Relaxed structures from a DFT study of Ti in place of Zr at the 180° domain wall on (010) in polar orthorhombic (Pca21) ZrO2

They can include metastable forms and reference structures, such as a clean host or a free molecule. Learned potentials proposed many of the starting structures, and made any amorphous part.

The defect with the wall at one place (O176TiZr87), relaxed in r2SCAN+rVV10:
264
Lattice="5.0826 5.2714 0 -5.0826 5.2714 0 0.0003 -0.0006 55.8337" pbc="T T T"
O -1.285 1.562 0.054
O -3.827 6.342 0.054
O 1.256 6.341 0.054
O -1.285 6.833 0.054
Zr 0.02 2.653 1.246
Zr -2.521 5.252 1.246
Zr 2.562 5.252 1.246
Zr 0.02 7.924 1.246
O 1.273 1.635 2.528
O -1.263 3.668 2.526
O -3.804 4.237 2.526
O 1.278 4.237 2.526
O -1.268 6.271 2.527
O 3.815 6.271 2.527
O 1.273 6.906 2.527
O -1.263 8.939 2.526
Zr -2.55 2.652 3.802
Zr 2.533 2.652 3.802
Zr -0.008 5.254 3.802
Zr -0.008 10.526 3.802
O -1.245 1.565 4.998
O -3.787 6.343 4.999
O 1.296 6.343 4.999
O -1.245 6.836 4.998
O 1.38 3.745 5.144
O -1.161 4.163 5.145
O 3.921 4.163 5.144
O 1.38 9.016 5.144
Zr 0.083 2.527 6.285
Zr -2.458 5.381 6.285
Zr 2.624 5.381 6.285
Zr 0.083 7.799 6.285
O 1.814 1.886 7.324
O -0.728 6.023 7.324
O 4.355 6.023 7.324
O 1.814 7.157 7.324
O -0.775 3.401 7.909
O -3.316 4.509 7.909
O 1.767 4.509 7.909
O -0.775 8.672 7.909
Zr -2.518 2.781 8.969
Zr 2.565 2.781 8.969
Zr 0.024 5.129 8.969
Zr 0.024 10.4 8.969
O -1.229 1.44 9.987
O -3.771 6.469 9.987
O 1.312 6.469 9.987
O -1.229 6.712 9.987
O 1.313 3.84 10.334
O -1.228 4.07 10.334
O 3.854 4.07 10.334
O 1.313 9.111 10.334
Zr 0.033 2.484 11.348
Zr -2.508 5.426 11.348
Zr 2.575 5.426 11.348
Zr 0.033 7.756 11.348
O 1.846 1.925 12.36
O -0.696 5.985 12.36
O 4.387 5.985 12.36
O 1.846 7.197 12.36
O -0.695 3.348 13.039
O -3.236 4.562 13.039
O 1.846 4.562 13.039
O -0.695 8.62 13.039
Zr -2.509 2.791 14.047
Zr 2.573 2.791 14.047
Zr 0.032 5.12 14.047
Zr 0.032 10.391 14.047
O -1.233 1.435 15.065
O -3.774 6.476 15.065
O 1.308 6.476 15.065
O -1.233 6.706 15.065
O 1.311 3.834 15.412
O -1.231 4.078 15.412
O 3.852 4.078 15.412
O 1.311 9.105 15.412
Zr 0.019 2.494 16.426
Zr -2.522 5.417 16.426
Zr 2.56 5.417 16.426
Zr 0.019 7.766 16.426
O 1.759 1.872 17.49
O -0.782 6.039 17.491
O 4.301 6.039 17.49
O 1.759 7.144 17.491
O -0.733 3.388 18.075
O -3.275 4.524 18.075
O 1.808 4.523 18.075
O -0.733 8.659 18.075
Zr -2.466 2.748 19.109
Zr 2.617 2.748 19.109
Zr 0.076 5.164 19.109
Zr 0.076 10.436 19.109
O -1.175 1.529 20.255
O -3.716 6.384 20.255
O 1.367 6.384 20.255
O -1.175 6.8 20.255
O 1.29 3.71 20.4
O -1.251 4.203 20.4
O 3.831 4.203 20.4
O 1.29 8.981 20.401
Zr -0.019 2.622 21.592
Zr -2.559 5.292 21.591
Zr 2.523 5.292 21.591
Zr -0.019 7.893 21.592
O 1.261 1.605 22.873
O -1.275 3.64 22.872
O -3.816 4.275 22.873
O 1.266 4.275 22.873
O -1.28 6.31 22.873
O 3.803 6.309 22.872
O 1.261 6.876 22.873
O -1.275 8.911 22.873
Zr 0.004 0.02 24.147
Zr 0.005 5.291 24.147
Zr -2.537 7.895 24.147
Zr 2.546 7.895 24.147
O 1.238 3.711 25.343
O -1.303 4.205 25.343
O 3.78 4.205 25.344
O 1.238 8.982 25.344
O -1.387 1.531 25.491
O -3.929 6.385 25.491
O 1.154 6.385 25.491
O -1.387 6.802 25.491
Zr -0.092 2.75 26.63
Zr -2.633 5.166 26.63
Zr 2.449 5.166 26.63
Zr -0.092 8.021 26.63
O -1.825 3.389 27.668
O 3.257 3.39 27.669
O 0.715 4.527 27.667
O 0.717 9.797 27.669
O 0.76 1.877 28.256
O -1.781 6.038 28.255
O 3.301 6.039 28.255
O 0.76 7.149 28.256
Zr -0.038 0.149 29.314
Zr -0.038 5.419 29.314
Zr -2.579 7.767 29.314
Zr 2.503 7.769 29.314
O 1.214 3.837 30.328
O -1.328 4.078 30.331
O 3.756 4.079 30.332
O 1.213 9.11 30.334
O -1.329 1.436 30.678
O -3.871 6.479 30.682
O 1.212 6.482 30.68
O -1.328 6.707 30.68
Zr -0.053 2.795 31.693
Zr -2.591 5.12 31.694
Zr 2.489 5.122 31.69
Zr -0.053 8.066 31.692
O -1.875 3.345 32.7
O 3.209 3.349 32.699
O 0.665 4.573 32.691
O 0.676 9.833 32.713
O 0.672 1.931 33.387
O -1.871 5.985 33.385
O 3.211 5.991 33.384
O 0.666 7.209 33.392
Zr -0.056 0.165 34.392
Zr -0.046 5.428 34.392
Zr -2.589 7.754 34.391
Zr 2.481 7.757 34.398
O 1.207 3.846 35.379
O -1.339 4.067 35.385
O 3.751 4.068 35.384
O 1.197 9.122 35.449
O -1.331 1.43 35.752
O -3.873 6.48 35.771
O 1.214 6.477 35.757
O -1.324 6.692 35.759
Zr -0.05 2.789 36.756
Zr -2.591 5.118 36.763
Zr 2.501 5.116 36.761
Zr -0.066 8.055 36.779
O -1.891 3.336 37.735
O 3.164 3.301 37.71
O 0.683 4.547 37.757
O 0.611 9.871 37.886
O 3.306 5.941 38.45
O -1.826 5.974 38.42
O 0.722 7.181 38.42
O 0.63 1.894 38.456
Ti -0.059 0.196 39.393
Zr -0.015 5.43 39.447
Zr -2.59 7.721 39.423
Zr 2.537 7.742 39.454
O 3.861 4.11 40.348
O 1.275 3.832 40.425
O -1.276 4.052 40.411
O 1.278 9.091 40.434
O -3.888 6.408 40.712
O -1.286 1.411 40.787
O 1.248 6.471 40.794
O -1.317 6.702 40.791
Zr -0.012 2.782 41.777
Zr -2.58 5.102 41.762
Zr 2.568 5.107 41.759
Zr -0.002 8.081 41.76
O -1.839 8.611 42.745
O -1.836 3.332 42.771
O -4.382 4.559 42.79
O 0.71 4.561 42.772
O 0.722 1.917 43.454
O -1.847 5.966 43.471
O 3.25 5.972 43.473
O 0.697 7.206 43.471
Zr -0.006 0.157 44.482
Zr -0.007 5.426 44.456
Zr -2.54 7.741 44.463
Zr 2.529 7.742 44.471
O 1.258 3.845 45.462
O -1.285 4.049 45.464
O 3.798 4.047 45.46
O 1.257 9.122 45.471
O -1.286 1.415 45.844
O -3.825 6.49 45.84
O 1.254 6.482 45.84
O -1.287 6.687 45.843
Zr -0.005 2.795 46.832
Zr -2.545 5.109 46.833
Zr 2.532 5.107 46.832
Zr -0.008 8.06 46.835
O -1.833 3.34 47.842
O -4.376 4.564 47.84
O 0.707 4.563 47.841
O -1.834 8.61 47.841
O 0.699 1.929 48.535
O -1.841 5.973 48.535
O 3.239 5.972 48.534
O 0.7 7.2 48.535
Zr -0.018 0.152 49.534
Zr -0.017 5.424 49.537
Zr -2.559 7.749 49.535
Zr 2.524 7.749 49.535
O 1.247 3.838 50.551
O -1.294 4.063 50.551
O 3.788 4.063 50.551
O 1.247 9.11 50.55
O -1.296 1.435 50.901
O -3.838 6.467 50.901
O 1.245 6.467 50.902
O -1.296 6.706 50.901
Zr -0.006 2.777 51.913
Zr -2.548 5.124 51.913
Zr 2.535 5.124 51.913
Zr -0.006 8.049 51.913
O -1.75 3.397 52.977
O -4.292 4.505 52.977
O 0.791 4.505 52.977
O -1.75 8.668 52.977
O 0.739 1.884 53.564
O -1.802 6.018 53.564
O 3.281 6.018 53.564
O 0.739 7.155 53.564
Zr -0.069 0.107 54.597
Zr -0.069 5.378 54.597
Zr -2.61 7.795 54.597
Zr 2.472 7.795 54.597
O 1.18 3.743 55.743
O -1.361 4.159 55.743
O 3.722 4.159 55.743
O 1.18 9.015 55.743

The defect with the wall at one place (O176TiZr87), relaxed in r2SCAN+rVV10:
264
Lattice="5.0826 5.2714 0 -5.0826 5.2714 0 0.0003 -0.0006 55.8337" pbc="T T T"
O -1.327 1.563 0.082
O -3.868 6.341 0.082
O 1.214 6.341 0.081
O -1.327 6.834 0.082
Zr -0.018 2.651 1.273
Zr -2.56 5.252 1.273
Zr 2.522 5.252 1.273
Zr -0.018 7.922 1.273
O 1.237 1.633 2.554
O -1.299 3.667 2.554
O -3.841 4.235 2.554
O 1.242 4.235 2.554
O -1.305 6.269 2.554
O 3.778 6.269 2.554
O 1.237 6.904 2.554
O -1.299 8.939 2.554
Zr 2.499 2.649 3.829
Zr -0.043 5.252 3.829
Zr 5.04 5.252 3.829
Zr 2.499 7.92 3.829
O -1.277 1.561 5.025
O -3.818 6.339 5.026
O 1.264 6.339 5.025
O -1.277 6.833 5.025
O 1.348 3.741 5.172
O -1.193 4.159 5.172
O 3.89 4.159 5.172
O 1.348 9.013 5.172
Zr 0.053 2.522 6.312
Zr -2.488 5.377 6.312
Zr 2.594 5.378 6.312
Zr 0.053 7.794 6.312
O -0.754 6.016 7.349
O 1.787 7.154 7.349
O 1.787 1.882 7.351
O 4.327 6.017 7.351
O -0.799 3.395 7.937
O -3.34 4.504 7.937
O 1.742 4.505 7.937
O -0.8 8.667 7.937
Zr -2.543 2.775 8.996
Zr 2.539 2.776 8.996
Zr -0.002 5.124 8.995
Zr -0.002 10.394 8.996
O -1.253 1.434 10.016
O -3.796 6.464 10.014
O 1.288 6.465 10.012
O -1.254 6.706 10.01
O 1.288 3.836 10.361
O -1.252 4.061 10.362
O 3.83 4.064 10.364
O 1.289 9.106 10.36
Zr 0.012 2.477 11.373
Zr -2.529 5.42 11.372
Zr 2.551 5.423 11.376
Zr 0.013 7.748 11.374
O 1.833 1.922 12.38
O -0.706 5.97 12.372
O 4.366 5.981 12.395
O 1.834 7.198 12.383
O -0.707 3.334 13.074
O -3.252 4.552 13.065
O 1.831 4.557 13.067
O -0.713 8.611 13.069
Zr -2.522 2.785 14.08
Zr 2.547 2.788 14.073
Zr 0.005 5.115 14.074
Zr 0.015 10.377 14.074
O -1.239 1.421 15.132
O -3.792 6.474 15.066
O 1.298 6.475 15.067
O -1.248 6.696 15.061
O 1.282 3.849 15.44
O -1.256 4.065 15.438
O 1.289 9.112 15.433
O 3.832 4.063 15.453
Zr -2.543 5.426 16.443
Zr 2.549 5.424 16.445
Zr 0.008 7.753 16.438
Zr 0.025 2.487 16.461
O 1.876 1.969 17.392
O -0.726 5.995 17.439
O 1.847 7.205 17.418
O 4.427 5.943 17.569
O -0.769 3.361 18.1
O -3.352 4.6 18.131
O 1.78 4.566 18.1
O -0.674 8.646 18.139
Zr -2.581 2.8 19.136
Zr 2.546 2.821 19.105
Zr -0.029 5.112 19.128
Ti 0.016 10.345 19.073
O -3.905 6.432 20.03
O -1.323 1.451 20.117
O 1.231 6.489 20.093
O -1.319 6.71 20.107
O 3.843 4.134 20.394
O 1.272 3.84 20.472
O -1.293 4.071 20.475
O 1.241 9.131 20.468
Zr -0.043 2.461 21.442
Zr -2.612 5.435 21.441
Zr 2.536 5.439 21.444
Zr -0.032 7.759 21.459
O 1.795 1.93 22.426
O -0.755 5.981 22.454
O 4.338 5.982 22.471
O 1.79 7.209 22.453
O -0.767 8.625 23.136
O -0.742 3.335 23.152
O -3.294 4.569 23.154
O 1.802 4.574 23.151
Zr 2.496 2.8 24.145
Zr -0.037 5.115 24.138
Zr -2.573 2.798 24.153
Zr -0.038 10.384 24.164
O -3.842 6.494 25.141
O 1.24 6.492 25.146
O -1.302 6.695 25.143
O -1.301 1.419 25.153
O 1.243 3.854 25.524
O -1.298 4.058 25.521
O 3.781 4.051 25.521
O 1.242 9.126 25.526
Zr -0.036 2.48 26.516
Zr -2.576 5.434 26.513
Zr 2.502 5.432 26.514
Zr -0.038 7.746 26.514
O 1.79 1.93 27.522
O -0.751 5.978 27.522
O 4.332 5.977 27.522
O 1.789 7.2 27.524
O -0.743 3.341 28.217
O -3.282 4.569 28.215
O 1.798 4.568 28.216
O -0.742 8.611 28.216
Zr -2.567 2.792 29.216
Zr 2.516 2.792 29.216
Zr -0.026 5.117 29.218
Zr -0.025 10.388 29.215
O -1.29 1.431 30.231
O -3.832 6.478 30.231
O 1.251 6.478 30.232
O -1.29 6.702 30.232
O 1.253 3.835 30.582
O -1.288 4.074 30.583
O 3.795 4.074 30.582
O 1.253 9.106 30.582
Zr -0.036 2.491 31.593
Zr -2.578 5.417 31.593
Zr 2.505 5.417 31.594
Zr -0.036 7.763 31.594
O 1.707 1.872 32.658
O -0.834 6.036 32.658
O 4.249 6.036 32.658
O 1.707 7.143 32.658
O -0.781 3.385 33.244
O -3.322 4.522 33.244
O 1.761 4.523 33.244
O -0.781 8.657 33.244
Zr -2.513 2.745 34.277
Zr 2.569 2.745 34.278
Zr 0.028 5.163 34.277
Zr 0.028 10.434 34.277
O -1.221 1.526 35.423
O -3.762 6.382 35.423
O 1.321 6.382 35.424
O -1.22 6.797 35.423
O 1.244 3.708 35.568
O -1.297 4.2 35.568
O 3.786 4.199 35.569
O 1.244 8.979 35.568
Zr -0.061 2.617 36.76
Zr -2.602 5.29 36.76
Zr 2.481 5.29 36.76
Zr -0.06 7.889 36.76
O 1.223 1.602 38.041
O -1.313 3.636 38.041
O -3.854 4.271 38.041
O 1.228 4.271 38.041
O -1.318 6.304 38.041
O 3.765 6.304 38.041
O 1.223 6.874 38.041
O -1.313 8.907 38.041
Zr 2.511 2.618 39.316
Zr -0.031 5.288 39.316
Zr 5.052 5.288 39.316
Zr 2.511 7.889 39.316
O 1.207 3.706 40.513
O -1.334 4.199 40.513
O 3.748 4.199 40.513
O 1.207 8.978 40.513
O -1.418 1.526 40.658
O -3.959 6.379 40.659
O 1.124 6.379 40.658
O -1.418 6.798 40.658
Zr -0.121 2.743 41.799
Zr -2.662 5.162 41.799
Zr 2.42 5.162 41.799
Zr -0.121 8.015 41.799
O -1.851 3.385 42.838
O 3.232 3.385 42.838
O 0.69 4.519 42.838
O 0.69 9.791 42.838
O 0.738 1.87 43.423
O -1.804 6.034 43.423
O 3.279 6.034 43.423
O 0.738 7.142 43.423
Zr -0.06 0.142 44.483
Zr -0.061 5.414 44.483
Zr -2.602 7.762 44.483
Zr 2.481 7.762 44.483
O 1.193 3.831 45.502
O -1.348 4.073 45.502
O 3.734 4.073 45.501
O 1.193 9.102 45.501
O -1.35 1.432 45.848
O -3.891 6.472 45.848
O 1.192 6.472 45.848
O -1.35 6.703 45.848
Zr -0.07 2.787 46.862
Zr -2.611 5.117 46.862
Zr 2.472 5.117 46.862
Zr -0.07 8.059 46.862
O -1.882 3.346 47.875
O 3.201 3.346 47.875
O 0.66 4.558 47.875
O 0.66 9.829 47.875
O 0.659 1.923 48.553
O -1.882 5.981 48.553
O 3.201 5.981 48.553
O 0.659 7.194 48.553
Zr -0.068 0.152 49.562
Zr -0.068 5.423 49.562
Zr -2.609 7.752 49.561
Zr 2.474 7.752 49.562
O 1.197 3.837 50.58
O -1.344 4.067 50.579
O 3.739 4.067 50.579
O 1.197 9.108 50.579
O -1.346 1.438 50.926
O -3.887 6.465 50.926
O 1.196 6.465 50.926
O -1.346 6.71 50.926
Zr -0.055 2.777 51.941
Zr -2.596 5.126 51.941
Zr 2.487 5.126 51.941
Zr -0.055 8.049 51.941
O -1.794 3.4 53.006
O -4.335 4.504 53.005
O 0.747 4.504 53.006
O -1.794 8.671 53.006
O 0.697 1.883 53.59
O -1.844 6.02 53.589
O 3.239 6.02 53.589
O 0.698 7.155 53.589
Zr 2.43 2.524 54.624
Zr -0.112 5.378 54.624
Zr 4.971 5.378 54.624
Zr 2.43 7.796 54.624
O 1.138 3.743 55.77
O -1.403 4.159 55.77
O 3.679 4.159 55.77
O 1.138 9.014 55.77

The defect with the wall at one place (O176TiZr87), relaxed in r2SCAN+rVV10:
264
Lattice="5.0826 5.2714 0 -5.0826 5.2714 0 0.0003 -0.0006 55.8337" pbc="T T T"
O -1.294 1.565 0.065
O -3.835 6.345 0.065
O 1.247 6.345 0.065
O -1.294 6.837 0.065
Zr 0.01 2.655 1.257
Zr -2.532 5.254 1.257
Zr 2.55 5.254 1.257
Zr 0.01 7.927 1.257
O 1.262 1.636 2.538
O -1.276 3.668 2.537
O -3.817 4.239 2.537
O 1.265 4.239 2.537
O -1.28 6.271 2.538
O 3.803 6.271 2.538
O 1.262 6.907 2.538
O -1.276 8.94 2.537
Zr 2.52 2.652 3.814
Zr -0.023 5.253 3.814
Zr 5.06 5.253 3.814
Zr 2.52 7.924 3.814
O -1.261 1.562 5.01
O -3.802 6.341 5.01
O 1.281 6.341 5.01
O -1.261 6.834 5.01
O 1.363 3.743 5.155
O -1.179 4.161 5.154
O 3.904 4.161 5.155
O 1.363 9.014 5.155
Zr 0.066 2.525 6.297
Zr -2.476 5.378 6.297
Zr 2.607 5.378 6.297
Zr 0.066 7.797 6.297
O 1.796 1.882 7.335
O -0.745 6.02 7.335
O 4.337 6.02 7.335
O 1.796 7.154 7.335
O -0.795 3.397 7.919
O -3.336 4.505 7.919
O 1.747 4.505 7.919
O -0.795 8.669 7.919
Zr -2.538 2.777 8.981
Zr 2.545 2.777 8.981
Zr 0.003 5.125 8.981
Zr 0.003 10.396 8.981
O -1.25 1.436 9.999
O -3.792 6.465 9.999
O 1.291 6.465 9.999
O -1.25 6.707 9.999
O 1.291 3.835 10.345
O -1.25 4.066 10.345
O 3.833 4.066 10.345
O 1.291 9.107 10.345
Zr 0.012 2.479 11.36
Zr -2.53 5.421 11.36
Zr 2.553 5.421 11.36
Zr 0.012 7.751 11.36
O 1.823 1.92 12.372
O -0.718 5.98 12.372
O 4.365 5.98 12.372
O 1.824 7.192 12.371
O -0.72 3.343 13.05
O -3.261 4.557 13.051
O 1.822 4.557 13.05
O -0.719 8.614 13.051
Zr -2.534 2.786 14.06
Zr 2.549 2.786 14.06
Zr 0.007 5.114 14.06
Zr 0.007 10.385 14.06
O -1.258 1.429 15.076
O -3.799 6.471 15.077
O 1.283 6.471 15.076
O -1.259 6.699 15.077
O 1.284 3.828 15.423
O -1.257 4.071 15.424
O 3.826 4.071 15.424
O 1.285 9.101 15.425
Zr -0.007 2.488 16.439
Zr -2.548 5.41 16.439
Zr 2.535 5.412 16.438
Zr -0.006 7.759 16.439
O 1.734 1.866 17.503
O -0.804 6.03 17.498
O 4.279 6.03 17.501
O 1.739 7.141 17.5
O -0.761 3.379 18.088
O -3.299 4.519 18.094
O 1.782 4.517 18.084
O -0.756 8.652 18.088
Zr -2.496 2.745 19.127
Zr 2.589 2.743 19.121
Zr 0.047 5.154 19.121
Zr 0.049 10.431 19.125
O -1.201 1.522 20.265
O -3.742 6.376 20.274
O 1.34 6.381 20.259
O -1.201 6.789 20.257
O 1.26 3.704 20.407
O -1.28 4.194 20.416
O 3.803 4.194 20.41
O 1.264 8.979 20.432
Zr -0.044 2.616 21.606
Zr -2.586 5.281 21.613
Zr 2.502 5.295 21.598
Zr -0.052 7.873 21.598
O 1.241 1.601 22.888
O -1.291 3.631 22.891
O -3.813 4.27 22.936
O 1.251 4.27 22.874
O -1.294 6.306 22.867
O 3.785 6.305 22.879
O 1.246 6.878 22.872
O -1.284 8.912 22.885
Zr 2.526 2.634 24.149
Zr -0.025 0.026 24.165
Zr -0.016 5.28 24.154
Zr 2.503 7.906 24.171
O 1.209 3.703 25.339
O -1.34 4.218 25.352
O 3.755 4.215 25.352
O 1.209 8.976 25.43
O -1.401 1.541 25.49
O -3.948 6.371 25.517
O 1.147 6.37 25.475
O -1.396 6.802 25.475
Zr -0.099 2.732 26.64
Zr -2.651 5.168 26.653
Zr 2.448 5.181 26.653
Zr -0.134 7.984 26.658
O 3.219 3.369 27.626
O -1.825 3.399 27.665
O 0.74 4.492 27.676
O 0.679 9.818 27.821
O 0.774 1.832 28.242
O 3.436 6.012 28.248
O -1.685 6.068 28.189
O 0.868 7.104 28.189
Ti -0.029 0.179 29.255
Zr 0.003 5.419 29.302
Zr -2.573 7.747 29.282
Zr 2.555 7.759 29.32
O 3.875 4.142 30.228
O 1.287 3.816 30.314
O -1.265 4.085 30.298
O 1.295 9.067 30.335
O -3.879 6.397 30.562
O 1.253 6.46 30.642
O -1.31 6.722 30.639
O -1.282 1.437 30.651
Zr -2.574 5.115 31.64
Zr 2.578 5.122 31.635
Zr 0.003 8.078 31.641
Zr -0.006 2.788 31.659
O -1.819 8.626 32.624
O -1.81 3.351 32.659
O -4.363 4.562 32.672
O 0.735 4.566 32.656
O 0.751 1.917 33.32
O -1.817 5.985 33.335
O 3.276 5.989 33.342
O 0.727 7.207 33.339
Zr 0.008 5.432 34.333
Zr -2.525 7.751 34.339
Zr 2.545 7.752 34.349
Zr 0.009 0.164 34.358
O 1.271 3.852 35.338
O -1.271 4.059 35.342
O 3.811 4.056 35.334
O 1.27 9.129 35.348
O -1.272 1.422 35.721
O -3.811 6.499 35.714
O 1.268 6.491 35.716
O -1.274 6.695 35.717
Zr 0.006 2.804 36.71
Zr -2.534 5.116 36.71
Zr 2.544 5.113 36.708
Zr 0.004 8.069 36.711
O -1.832 3.342 37.712
O -4.376 4.578 37.709
O 0.709 4.577 37.71
O -1.833 8.612 37.709
O 0.708 1.941 38.416
O -1.833 5.977 38.417
O 3.247 5.976 38.416
O 0.707 7.212 38.417
Zr 0.001 0.166 39.413
Zr 0.002 5.437 39.416
Zr -2.54 7.75 39.414
Zr 2.544 7.75 39.414
O 1.264 3.861 40.406
O -1.277 4.056 40.406
O 3.806 4.055 40.405
O 1.264 9.132 40.405
O -1.278 1.419 40.788
O -3.819 6.497 40.788
O 1.263 6.497 40.789
O -1.278 6.691 40.788
Zr -0.001 2.801 41.777
Zr -2.542 5.114 41.776
Zr 2.541 5.114 41.776
Zr 0 8.073 41.776
O -1.84 3.339 42.776
O -4.381 4.576 42.776
O 0.702 4.576 42.777
O -1.84 8.61 42.776
O 0.698 1.94 43.485
O -1.843 5.975 43.485
O 3.24 5.975 43.485
O 0.698 7.212 43.485
Zr -0.006 0.165 44.481
Zr -0.006 5.436 44.481
Zr -2.548 7.75 44.481
Zr 2.535 7.75 44.481
O 1.256 3.859 45.475
O -1.285 4.056 45.475
O 3.798 4.055 45.475
O 1.256 9.13 45.474
O -1.286 1.42 45.854
O -3.827 6.494 45.854
O 1.255 6.494 45.854
O -1.286 6.692 45.854
Zr -0.007 2.799 46.845
Zr -2.549 5.115 46.844
Zr 2.534 5.115 46.844
Zr -0.008 8.071 46.845
O -1.837 3.344 47.852
O -4.378 4.569 47.852
O 0.705 4.569 47.852
O -1.837 8.616 47.852
O 0.696 1.935 48.547
O -1.846 5.978 48.547
O 3.237 5.978 48.547
O 0.695 7.206 48.547
Zr -0.021 0.158 49.547
Zr -0.021 5.43 49.547
Zr -2.563 7.755 49.547
Zr 2.52 7.755 49.547
O 1.243 3.844 50.561
O -1.298 4.068 50.561
O 3.784 4.068 50.561
O 1.243 9.115 50.561
O -1.301 1.44 50.912
O -3.842 6.473 50.912
O 1.241 6.473 50.912
O -1.301 6.711 50.912
Zr -0.012 2.783 51.924
Zr -2.553 5.129 51.924
Zr 2.529 5.129 51.924
Zr -0.012 8.055 51.924
O -1.756 3.402 52.988
O -4.298 4.51 52.988
O 0.785 4.51 52.988
O -1.756 8.673 52.988
O 0.732 1.889 53.575
O -1.81 6.023 53.574
O 3.273 6.023 53.574
O 0.731 7.16 53.575
Zr -0.077 0.111 54.608
Zr -0.078 5.382 54.608
Zr -2.618 7.8 54.608
Zr 2.465 7.8 54.608
O 1.17 3.747 55.754
O -1.371 4.163 55.753
O 3.711 4.163 55.753
O 1.17 9.018 55.754
